Relaxed point defects in SiC (P63mc)

Each is one defect in a periodic cell, named by the atoms that it adds and removes. Nearby atoms may have rearranged, and its site needn't be the most stable one. Unless it was free, the lattice is the bulk crystal's, which may come from another functional.

One interstitial B atom (BC114Si114, charge +2, atomic moments summing to 0.5 μB), relaxed in r2SCAN:
229
Lattice="10.7747 7.9982 0 -1.5392 13.3303 0 3.0785 0 15.1058" pbc="T T T"
C -0.002 1.776 0.621
C 1.538 4.446 0.62
C 4.617 4.445 0.62
C 0 7.113 0.63
C 3.077 7.113 0.629
C 6.154 7.109 0.629
C 9.231 7.106 0.629
C 1.537 9.781 0.631
C 4.617 9.777 0.629
C 7.695 9.773 0.63
C -0.003 12.439 0.621
C 3.079 12.44 0.62
C 6.159 12.44 0.629
C 9.24 12.439 0.631
C 1.539 15.107 0.626
C 4.619 15.106 0.62
C 7.697 15.105 0.63
C 6.151 17.769 0.631
C 9.231 17.772 0.631
Si 1.528 4.462 2.491
Si 4.626 4.461 2.491
Si -0.002 7.116 2.512
Si 3.077 7.12 2.51
Si 6.155 7.113 2.51
Si 9.225 7.103 2.51
Si 1.537 9.773 2.513
Si 4.62 9.773 2.511
Si 7.692 9.773 2.511
Si 10.754 9.775 2.492
Si -0.012 12.423 2.491
Si 3.089 12.423 2.49
Si 6.166 12.436 2.51
Si 9.234 12.444 2.512
Si 1.539 15.107 2.497
Si 4.639 15.106 2.491
Si 7.701 15.105 2.512
Si 6.158 17.773 2.512
Si 9.229 17.769 2.512
C 1.53 0.883 3.109
C 3.078 3.565 3.109
C 1.539 6.226 3.142
C 4.614 6.225 3.143
C 7.687 6.215 3.144
C -0.003 8.893 3.144
C 3.077 8.895 3.145
C 6.156 8.886 3.144
C 9.232 8.881 3.142
C 7.704 11.549 3.145
C 10.788 11.545 3.14
C 1.539 11.568 3.139
C 4.623 11.552 3.142
C 3.088 14.213 3.109
C 6.161 14.214 3.142
C 9.242 14.217 3.144
C 4.603 16.876 3.139
C 7.69 16.88 3.144
C 9.229 19.549 3.142
Si 1.42 0.819 4.937
Si 3.077 3.695 4.936
Si 3.2 14.148 4.936
Si 1.53 6.247 5.025
Si 4.622 6.247 5.026
Si 7.69 6.21 5.028
Si -0.001 8.896 5.028
Si 3.072 8.897 5.028
Si 6.157 8.887 5.029
Si 9.21 8.878 5.026
Si 1.54 11.546 5.009
Si 4.638 11.535 5.025
Si 7.709 11.553 5.028
Si 10.769 11.557 5.01
Si 6.184 14.214 5.025
Si 9.244 14.217 5.027
Si 4.622 16.888 5.01
Si 7.689 16.879 5.028
Si 9.218 19.531 5.025
C 1.645 2.605 5.679
C 4.513 2.605 5.679
C 6.133 5.314 5.659
C 3.077 5.368 5.666
C 1.535 8.012 5.659
C 4.614 8.013 5.66
C 7.685 7.987 5.66
C 10.745 7.979 5.665
C 0.005 10.693 5.658
C 3.075 10.693 5.659
C 6.174 10.66 5.659
C 9.264 10.653 5.659
C 4.65 13.313 5.665
C 7.711 13.328 5.658
C 10.796 13.312 5.658
C 1.54 13.452 5.678
C 6.13 15.986 5.658
C 9.236 15.997 5.657
C 7.687 18.652 5.658
B 3.082 1.78 5.914
Si 1.552 2.658 7.621
Si 4.605 2.659 7.622
Si 3.078 5.345 7.573
Si 6.151 5.33 7.561
Si 1.536 8.005 7.556
Si 4.617 8.005 7.557
Si 7.691 7.994 7.557
Si 10.763 7.99 7.572
Si 3.079 10.67 7.561
Si 6.164 10.66 7.557
Si 9.241 10.659 7.561
Si 1.539 13.344 7.621
Si 4.629 13.323 7.572
Si 7.705 13.329 7.556
Si 10.781 13.328 7.56
Si 6.153 15.991 7.56
Si 9.236 15.996 7.554
Si 7.692 18.656 7.556
Si 10.773 18.668 7.559
C 3.078 3.573 8.207
C 6.154 3.553 8.187
C 1.538 6.227 8.184
C 4.617 6.226 8.184
C 7.692 6.216 8.18
C 3.076 8.892 8.181
C 6.157 8.886 8.185
C 9.232 8.884 8.184
C 12.298 8.877 8.206
C 1.539 11.556 8.187
C 4.622 11.55 8.184
C 7.702 11.551 8.181
C 10.778 11.552 8.188
C 3.094 14.21 8.207
C 6.162 14.216 8.183
C 9.242 14.218 8.18
C 7.692 16.88 8.18
C 10.772 16.891 8.181
C 9.231 19.547 8.184
Si 3.077 3.562 10.098
Si 6.158 3.556 10.084
Si 1.537 6.223 10.078
Si 4.618 6.225 10.078
Si 7.695 6.221 10.073
Si 3.078 8.887 10.074
Si 6.156 8.887 10.075
Si 9.232 8.886 10.078
Si 12.306 8.882 10.098
Si 1.538 11.549 10.085
Si 4.619 11.549 10.077
Si 7.697 11.551 10.074
Si 10.773 11.553 10.085
Si 3.085 14.214 10.098
Si 6.16 14.218 10.077
Si 9.238 14.218 10.073
Si 7.696 16.883 10.072
Si 10.773 16.885 10.073
Si 9.233 19.548 10.077
C 3.077 1.777 10.703
C 4.619 4.446 10.703
C 7.697 4.444 10.697
C 3.077 7.11 10.698
C 6.157 7.11 10.699
C 9.235 7.109 10.697
C 1.537 9.773 10.7
C 4.616 9.774 10.699
C 7.695 9.776 10.699
C 10.771 9.776 10.705
C 3.078 12.437 10.703
C 6.156 12.441 10.695
C 9.234 12.442 10.699
C 12.31 12.444 10.705
C 4.62 15.108 10.703
C 7.698 15.106 10.695
C 10.774 15.109 10.698
C 9.234 17.772 10.698
C 10.773 20.435 10.705
Si 3.076 1.775 12.592
Si 4.618 4.445 12.59
Si 7.696 4.444 12.585
Si 3.078 7.111 12.587
Si 6.156 7.112 12.587
Si 9.232 7.109 12.586
Si 1.536 9.772 12.589
Si 4.616 9.775 12.587
Si 7.695 9.776 12.587
Si 10.771 9.774 12.593
Si 3.077 12.437 12.59
Si 6.157 12.44 12.583
Si 9.235 12.44 12.588
Si 12.312 12.442 12.592
Si 4.619 15.107 12.589
Si 7.697 15.106 12.583
Si 10.774 15.106 12.587
Si 9.233 17.771 12.586
Si 10.77 20.435 12.592
C 4.617 2.665 13.21
C 3.077 5.333 13.211
C 6.156 5.333 13.21
C 9.234 5.331 13.209
C 4.616 7.999 13.212
C 7.695 7.999 13.211
C 10.772 7.996 13.212
C 3.075 10.661 13.212
C 6.154 10.664 13.209
C 9.233 10.664 13.213
C 12.312 10.663 13.212
C 1.536 13.327 13.211
C 4.616 13.329 13.209
C 7.695 13.329 13.208
C 10.774 13.329 13.213
C 6.157 15.996 13.208
C 9.234 15.994 13.21
C 12.312 15.994 13.212
C 10.771 18.658 13.213
Si 4.615 2.668 15.097
Si 3.076 5.338 15.099
Si 6.157 5.34 15.096
Si 9.237 5.335 15.097
Si 4.616 8.002 15.102
Si 7.695 8.001 15.101
Si 10.77 7.996 15.102
Si 13.845 7.993 15.098
Si 3.073 10.658 15.099
Si 6.157 10.66 15.097
Si 9.235 10.662 15.102
Si 12.308 10.664 15.1
Si 4.617 13.326 15.096
Si 7.702 13.326 15.095
Si 10.777 13.329 15.103
Si 6.16 15.998 15.095
Si 9.24 15.995 15.098
Si 12.313 15.996 15.102
Si 10.77 18.659 15.103

One interstitial Ag atom (AgC54Si54, charge +3), loosely relaxed in r2SCAN:
109
Lattice="9.2355 0 0 4.6177 7.9982 0 0 0 15.1058" pbc="T T T"
C 3.117 1.811 0.537
C 6.192 1.805 0.592
C 9.246 1.799 0.598
C 4.635 4.457 0.617
C 7.709 4.461 0.613
C 10.788 4.456 0.62
C 6.149 7.125 0.598
C 9.256 7.119 0.6
C 12.322 7.123 0.626
Si 3.481 2.1 2.252
Si 6.262 1.867 2.447
Si 9.158 1.867 2.445
Si 6.008 6.995 2.419
Si 9.346 7.051 2.434
Si 10.779 4.446 2.487
Si 4.665 4.469 2.492
Si 7.714 4.456 2.485
Si 12.294 7.1 2.497
C 4.845 0.91 3.129
C 3.096 3.598 3.15
C 6.188 3.592 3.142
C 9.241 3.583 3.146
C 7.679 0.864 3.17
C 4.547 6.181 3.178
C 7.704 6.189 3.154
C 10.795 6.195 3.157
C 0.981 0.715 3.309
Ag 2.929 0.39 3.54
Si 6.167 3.567 5.048
Si 9.222 3.566 5.047
Si 7.673 0.893 5.074
Si 3.081 3.543 5.064
Si 4.592 6.194 5.08
Si 7.692 6.162 5.105
Si 10.775 6.206 5.056
Si 1.365 0.923 5.242
Si 4.717 0.934 5.162
C 4.631 2.692 5.678
C 7.697 2.67 5.665
C 10.757 2.693 5.682
C 3.066 5.311 5.675
C 6.144 5.332 5.679
C 9.244 5.331 5.678
C 7.688 7.986 5.727
C 10.792 7.976 5.7
C 13.764 7.951 5.745
Si 4.619 2.68 7.59
Si 7.694 2.672 7.578
Si 10.766 2.685 7.596
Si 6.152 5.332 7.588
Si 9.237 5.334 7.586
Si 12.307 5.327 7.583
Si 7.692 7.996 7.622
Si 10.779 7.991 7.603
Si 13.824 7.981 7.633
C 1.523 0.891 8.188
C 4.616 0.894 8.19
C 7.684 0.897 8.207
C 3.074 3.552 8.194
C 6.156 3.557 8.191
C 9.227 3.559 8.194
C 4.609 6.207 8.205
C 7.692 6.219 8.195
C 10.772 6.218 8.198
Si 1.536 0.893 10.087
Si 4.618 0.893 10.085
Si 7.693 0.895 10.09
Si 3.077 3.557 10.083
Si 6.157 3.559 10.08
Si 9.233 3.56 10.083
Si 4.615 6.219 10.089
Si 7.694 6.223 10.086
Si 10.773 6.222 10.086
C 3.075 1.777 10.696
C 6.154 1.781 10.692
C 9.233 1.781 10.693
C 4.614 4.444 10.693
C 7.692 4.446 10.692
C 10.773 4.444 10.696
C 6.153 7.113 10.696
C 9.232 7.113 10.696
C 12.311 7.111 10.696
Si 3.078 1.78 12.571
Si 6.167 1.781 12.559
Si 9.237 1.783 12.567
Si 4.619 4.457 12.562
Si 7.699 4.451 12.564
Si 10.776 4.45 12.571
Si 6.155 7.117 12.574
Si 9.237 7.113 12.574
Si 12.313 7.114 12.572
C 3.076 0.001 13.207
C 6.156 0.007 13.197
C 9.229 0.006 13.196
C 4.626 2.674 13.166
C 7.699 2.674 13.182
C 10.773 2.671 13.196
C 6.157 5.335 13.193
C 9.235 5.334 13.197
C 12.314 5.334 13.202
Si 4.681 2.707 15.006
Si 7.716 2.695 15.043
Si 6.177 0.014 15.065
Si 9.226 0.016 15.064
Si 10.775 2.699 15.059
Si 6.173 5.338 15.058
Si 9.245 5.335 15.066
Si 12.32 5.346 15.077
Si 7.711 7.994 15.076

One interstitial Ag atom (AgC54Si54, charge -1), loosely relaxed in r2SCAN:
109
Lattice="9.2355 0 0 4.6177 7.9982 0 0 0 15.1058" pbc="T T T"
C 3.088 1.76 0.597
C 6.17 1.761 0.621
C 4.616 4.425 0.618
C 7.699 4.41 0.618
C 10.77 4.422 0.607
C 6.157 7.079 0.594
C 9.237 7.088 0.615
C 12.316 7.099 0.61
Ag 9.882 1.412 1.636
Si 3.138 1.749 2.54
Si 6.166 1.761 2.521
Si 4.615 4.428 2.514
Si 7.703 4.422 2.524
Si 10.766 4.419 2.519
Si 6.195 7.049 2.542
Si 9.246 7.087 2.513
Si 12.319 7.108 2.522
C 4.651 0.866 3.145
C 3.08 3.535 3.147
C 6.157 3.541 3.147
C 4.624 6.212 3.148
C 10.788 6.203 3.137
C 7.594 0.835 3.244
C 9.222 3.66 3.233
C 7.717 6.183 3.155
C 1.716 0.768 3.277
Si 9.105 1.839 3.573
Si 4.608 0.872 5.048
Si 3.08 3.549 5.05
Si 6.151 3.552 5.046
Si 7.698 6.225 5.048
Si 10.771 6.218 5.042
Si 1.483 0.911 5.111
Si 7.68 0.869 5.14
Si 9.235 3.57 5.135
Si 4.617 6.213 5.05
C 3.069 0.007 5.686
C 1.575 2.701 5.732
C 4.619 2.661 5.662
C 7.652 2.686 5.728
C 3.08 5.328 5.662
C 6.161 5.331 5.662
C 9.24 5.353 5.699
C 4.602 7.942 5.738
C 10.75 7.982 5.698
Si 1.549 2.669 7.589
Si 4.615 2.659 7.556
Si 7.679 2.667 7.59
Si 3.078 5.324 7.556
Si 6.155 5.326 7.557
Si 9.234 5.339 7.565
Si 4.613 7.974 7.592
Si 7.697 7.991 7.554
Si 10.76 7.984 7.565
C 1.534 0.88 8.196
C 4.611 0.879 8.18
C 7.686 0.878 8.195
C 3.086 3.552 8.201
C 6.14 3.553 8.202
C 9.23 3.551 8.195
C 4.613 6.197 8.204
C 7.692 6.214 8.179
C 10.772 6.212 8.182
Si 4.61 0.872 10.045
Si 7.693 6.21 10.046
Si 10.765 6.21 10.044
Si 1.525 0.88 10.077
Si 7.695 0.881 10.077
Si 3.079 3.545 10.071
Si 6.144 3.544 10.075
Si 9.227 3.534 10.076
Si 4.611 6.199 10.074
C 3.084 1.754 10.663
C 6.134 1.754 10.666
C 9.225 1.763 10.718
C 4.608 4.428 10.712
C 7.686 4.443 10.666
C 10.767 4.445 10.66
C 6.161 7.085 10.665
C 9.228 7.093 10.678
C 12.291 7.086 10.662
Si 3.096 1.761 12.53
Si 6.126 1.765 12.536
Si 7.672 4.436 12.536
Si 10.78 4.447 12.525
Si 6.157 7.067 12.532
Si 12.292 7.067 12.527
Si 4.61 4.423 12.587
Si 9.227 7.088 12.566
Si 9.219 1.761 12.68
C 1.604 2.691 13.062
C 7.602 2.69 13.093
C 4.603 7.884 13.063
C 4.607 2.641 13.196
C 6.15 5.31 13.196
C 9.223 5.302 13.183
C 12.299 5.312 13.196
C 7.682 7.978 13.177
C 10.766 7.979 13.184
C 9.192 1.786 14.947
Si 1.576 2.714 14.907
Si 4.584 7.911 14.914
Si 7.64 2.677 14.976
Si 4.626 2.64 15.091
Si 3.07 5.317 15.094
Si 6.162 5.303 15.088
Si 9.228 5.307 15.085
Si 7.7 7.971 15.073
Si 10.773 7.982 15.086

One interstitial Ag atom (AgC54Si54, atomic moments summing to 0.4 μB), loosely relaxed in r2SCAN:
109
Lattice="9.2355 0 0 4.6177 7.9982 0 0 0 15.1058" pbc="T T T"
C 3.08 1.763 0.603
C 6.15 1.765 0.627
C 4.603 4.431 0.62
C 7.686 4.424 0.623
C 10.758 4.428 0.609
C 6.156 7.08 0.599
C 9.232 7.09 0.618
C 12.302 7.102 0.609
Ag 0.876 1.221 1.572
Si 6.166 1.767 2.52
Si 4.614 4.43 2.513
Si 7.696 4.419 2.52
Si 10.77 4.418 2.513
Si 9.252 7.086 2.511
Si 12.324 7.108 2.515
Si 3.163 1.767 2.573
Si 6.196 7.016 2.578
C 6.156 3.544 3.148
C 10.792 6.202 3.135
C 7.608 0.844 3.244
C 4.66 0.861 3.154
C 3.081 3.544 3.154
C 9.224 3.648 3.24
C 4.621 6.207 3.156
C 7.731 6.179 3.161
C 1.718 0.774 3.355
Si 9.131 1.834 3.381
Si 6.152 3.552 5.044
Si 10.776 6.216 5.041
Si 4.62 0.871 5.056
Si 7.668 0.866 5.13
Si 3.08 3.55 5.053
Si 9.234 3.586 5.13
Si 4.617 6.213 5.054
Si 7.706 6.217 5.057
Si 1.54 0.882 5.166
C 1.556 2.686 5.715
C 4.62 2.658 5.662
C 7.674 2.676 5.701
C 3.082 5.328 5.664
C 6.164 5.331 5.663
C 9.244 5.353 5.7
C 4.608 7.97 5.716
C 7.714 7.987 5.709
C 10.758 7.98 5.699
Si 1.542 2.669 7.588
Si 4.615 2.659 7.558
Si 7.685 2.665 7.582
Si 3.076 5.326 7.558
Si 6.156 5.326 7.559
Si 9.236 5.338 7.57
Si 4.61 7.982 7.59
Si 7.705 7.986 7.577
Si 10.763 7.985 7.571
C 1.536 0.88 8.191
C 4.615 0.881 8.185
C 7.686 0.881 8.191
C 3.082 3.551 8.191
C 6.144 3.551 8.191
C 9.228 3.552 8.191
C 4.613 6.202 8.192
C 7.693 6.21 8.185
C 10.771 6.213 8.182
Si 10.761 6.212 10.046
Si 1.524 0.881 10.075
Si 4.609 0.875 10.053
Si 7.688 0.883 10.073
Si 3.073 3.546 10.068
Si 6.143 3.545 10.071
Si 9.223 3.54 10.073
Si 4.608 6.204 10.068
Si 7.69 6.21 10.053
C 3.079 1.758 10.665
C 6.133 1.759 10.671
C 9.22 1.767 10.702
C 4.605 4.43 10.701
C 7.682 4.442 10.671
C 10.762 4.446 10.659
C 6.156 7.088 10.665
C 9.224 7.095 10.679
C 12.288 7.089 10.658
Si 3.086 1.764 12.533
Si 6.124 1.769 12.542
Si 7.667 4.437 12.542
Si 10.769 4.45 12.524
Si 6.15 7.073 12.532
Si 12.283 7.072 12.522
Si 9.21 1.768 12.631
Si 4.603 4.427 12.581
Si 9.222 7.092 12.564
C 1.58 2.687 13.07
C 7.61 2.687 13.113
C 4.594 7.905 13.062
C 4.598 2.646 13.197
C 6.141 5.315 13.197
C 9.216 5.307 13.185
C 12.291 5.316 13.193
C 7.675 7.981 13.176
C 10.76 7.983 13.186
Si 10.772 2.731 14.907
Si 13.777 7.928 14.896
Si 7.624 2.685 14.999
C 9.164 1.802 15.055
Si 4.611 2.648 15.09
Si 6.148 5.308 15.088
Si 9.217 5.313 15.082
Si 12.293 5.32 15.089
Si 7.706 7.967 15.063
Si 10.761 7.987 15.084

One interstitial Ag atom (AgC54Si54, charge +2, atomic moments summing to 0.6 μB), loosely relaxed in r2SCAN:
109
Lattice="9.2355 0 0 4.6177 7.9982 0 0 0 15.1058" pbc="T T T"
C 3.114 1.816 0.532
C 6.187 1.806 0.593
C 9.246 1.8 0.606
C 4.633 4.459 0.617
C 7.708 4.459 0.613
C 10.785 4.457 0.619
C 6.15 7.125 0.604
C 9.254 7.119 0.599
C 12.32 7.124 0.626
Si 3.446 2.084 2.265
Si 6.01 7.007 2.439
Si 9.344 7.049 2.44
Si 9.15 1.84 2.47
Si 6.252 1.85 2.461
Si 7.714 4.45 2.492
Si 10.775 4.447 2.494
Si 4.652 4.473 2.5
Si 12.297 7.116 2.507
C 4.846 0.915 3.115
C 7.67 0.89 3.15
C 3.096 3.607 3.143
C 6.181 3.591 3.138
C 9.243 3.577 3.142
C 7.707 6.18 3.145
C 4.554 6.184 3.169
C 10.8 6.199 3.156
C 1.033 0.729 3.297
Ag 2.957 0.382 3.546
Si 6.167 3.566 5.04
Si 9.226 3.562 5.04
Si 7.677 0.891 5.051
Si 3.078 3.54 5.055
Si 4.594 6.201 5.069
Si 7.697 6.161 5.099
Si 10.776 6.207 5.053
Si 1.369 0.911 5.215
Si 4.719 0.929 5.156
C 4.631 2.691 5.677
C 7.697 2.669 5.663
C 10.759 2.685 5.681
C 3.07 5.311 5.672
C 6.144 5.332 5.676
C 9.247 5.327 5.678
C 7.692 7.985 5.736
C 10.797 7.978 5.696
C 13.771 7.957 5.743
Si 3.075 0.001 7.615
Si 4.62 2.679 7.585
Si 7.695 2.67 7.572
Si 10.768 2.679 7.588
Si 6.152 5.334 7.582
Si 9.237 5.333 7.58
Si 12.309 5.327 7.576
Si 10.781 7.993 7.596
Si 13.822 7.984 7.62
C 1.524 0.889 8.192
C 4.617 0.894 8.193
C 7.685 0.897 8.209
C 3.074 3.552 8.194
C 6.157 3.558 8.191
C 9.229 3.558 8.194
C 4.61 6.21 8.205
C 7.693 6.219 8.197
C 10.773 6.218 8.197
Si 1.533 0.893 10.084
Si 4.618 0.894 10.083
Si 7.691 0.896 10.087
Si 3.077 3.557 10.082
Si 6.157 3.559 10.079
Si 9.232 3.559 10.081
Si 4.614 6.219 10.085
Si 7.694 6.223 10.084
Si 10.773 6.223 10.083
C 3.074 1.777 10.696
C 6.154 1.781 10.695
C 9.231 1.781 10.696
C 4.614 4.445 10.695
C 7.692 4.447 10.695
C 10.772 4.445 10.696
C 6.152 7.112 10.698
C 9.232 7.113 10.697
C 12.31 7.112 10.698
Si 3.077 1.782 12.574
Si 6.166 1.784 12.564
Si 9.236 1.784 12.571
Si 10.776 4.45 12.573
Si 4.619 4.456 12.566
Si 7.698 4.451 12.569
Si 6.154 7.117 12.578
Si 9.236 7.115 12.578
Si 12.312 7.115 12.576
C 3.075 0.002 13.208
C 6.155 0.008 13.197
C 9.229 0.006 13.199
C 4.625 2.675 13.168
C 7.698 2.674 13.187
C 10.772 2.671 13.195
C 6.155 5.336 13.196
C 9.235 5.334 13.197
C 12.313 5.335 13.203
Si 4.675 2.706 15.015
Si 3.089 -0.001 15.084
Si 6.175 0.018 15.072
Si 9.226 0.019 15.075
Si 7.715 2.69 15.055
Si 10.77 2.695 15.065
Si 6.171 5.339 15.068
Si 9.243 5.335 15.071
Si 12.319 5.347 15.083

One interstitial F atom (C54FSi54, charge +1), loosely relaxed in r2SCAN:
109
Lattice="9.2355 0 0 4.6177 7.9982 0 0 0 15.1058" pbc="T T T"
Si 4.643 7.991 0.004
C 3.132 1.789 0.614
C 6.195 1.783 0.629
C 9.305 1.803 0.576
C 7.722 4.447 0.625
C 10.808 4.448 0.62
C 4.646 4.453 0.625
C 6.182 7.115 0.627
C 9.253 7.108 0.635
C 12.326 7.12 0.65
Si 9.702 2.011 2.329
Si 3.212 1.792 2.503
Si 6.102 1.812 2.498
Si 7.716 4.441 2.502
Si 4.647 4.47 2.511
Si 10.815 4.454 2.51
Si 12.22 6.98 2.524
Si 6.183 7.124 2.505
Si 9.225 7.084 2.519
C 1.739 0.913 3.118
F 8.721 0.986 3.149
C 3.126 3.568 3.138
C 6.181 3.562 3.143
C 9.281 3.577 3.128
C 7.692 6.207 3.147
C 4.611 6.255 3.143
C 4.66 0.856 3.169
C 10.721 6.154 3.17
C 7.248 0.641 3.332
Si 1.547 0.892 5.027
Si 3.087 3.548 5.037
Si 6.15 3.545 5.04
Si 9.235 3.516 5.036
Si 4.604 6.219 5.039
Si 7.683 6.202 5.041
Si 4.594 0.866 5.067
Si 10.741 6.175 5.068
Si 7.565 0.817 5.191
C 9.21 0.005 5.643
C 7.681 2.634 5.651
C 1.546 2.659 5.653
C 4.619 2.651 5.663
C 6.144 5.324 5.657
C 9.211 5.289 5.666
C 12.307 5.324 5.663
C 7.676 7.981 5.666
C 10.688 7.931 5.754
Si 1.538 2.654 7.556
Si 4.615 2.652 7.564
Si 7.69 2.652 7.563
Si 3.074 5.321 7.563
Si 6.151 5.322 7.556
Si 9.224 5.308 7.565
Si 4.614 7.987 7.556
Si 7.686 7.984 7.564
Si 10.737 7.963 7.613
C 1.53 0.876 8.183
C 4.598 0.878 8.206
C 7.68 0.867 8.183
C 3.074 3.541 8.183
C 6.153 3.542 8.182
C 9.23 3.532 8.186
C 4.612 6.21 8.182
C 7.689 6.205 8.187
C 10.763 6.188 8.206
Si 1.539 0.878 10.073
Si 4.614 0.879 10.083
Si 7.696 0.876 10.075
Si 3.08 3.544 10.071
Si 6.159 3.543 10.072
Si 9.236 3.539 10.075
Si 4.618 6.212 10.072
Si 7.696 6.209 10.075
Si 10.773 6.202 10.083
C 3.078 1.766 10.696
C 6.158 1.765 10.699
C 9.235 1.762 10.699
C 4.619 4.433 10.693
C 7.697 4.429 10.698
C 10.775 4.428 10.698
C 6.156 7.099 10.699
C 9.235 7.096 10.702
C 12.312 7.096 10.7
Si 3.097 1.768 12.572
Si 6.171 1.768 12.582
Si 9.246 1.767 12.582
Si 4.63 4.44 12.577
Si 7.707 4.435 12.582
Si 10.786 4.441 12.574
Si 6.164 7.103 12.585
Si 9.243 7.101 12.585
Si 12.321 7.105 12.585
C 1.56 2.661 13.18
C 4.633 2.661 13.2
C 7.709 2.655 13.213
C 3.088 5.326 13.207
C 6.167 5.324 13.207
C 9.245 5.321 13.209
C 4.621 7.989 13.221
C 7.703 7.991 13.209
C 10.779 7.989 13.216
Si 1.612 2.688 15.035
Si 3.102 0.001 15.095
Si 4.656 2.678 15.08
Si 7.725 2.679 15.096
Si 3.107 5.338 15.092
Si 6.179 5.336 15.093
Si 9.257 5.332 15.094
Si 10.786 7.997 15.104
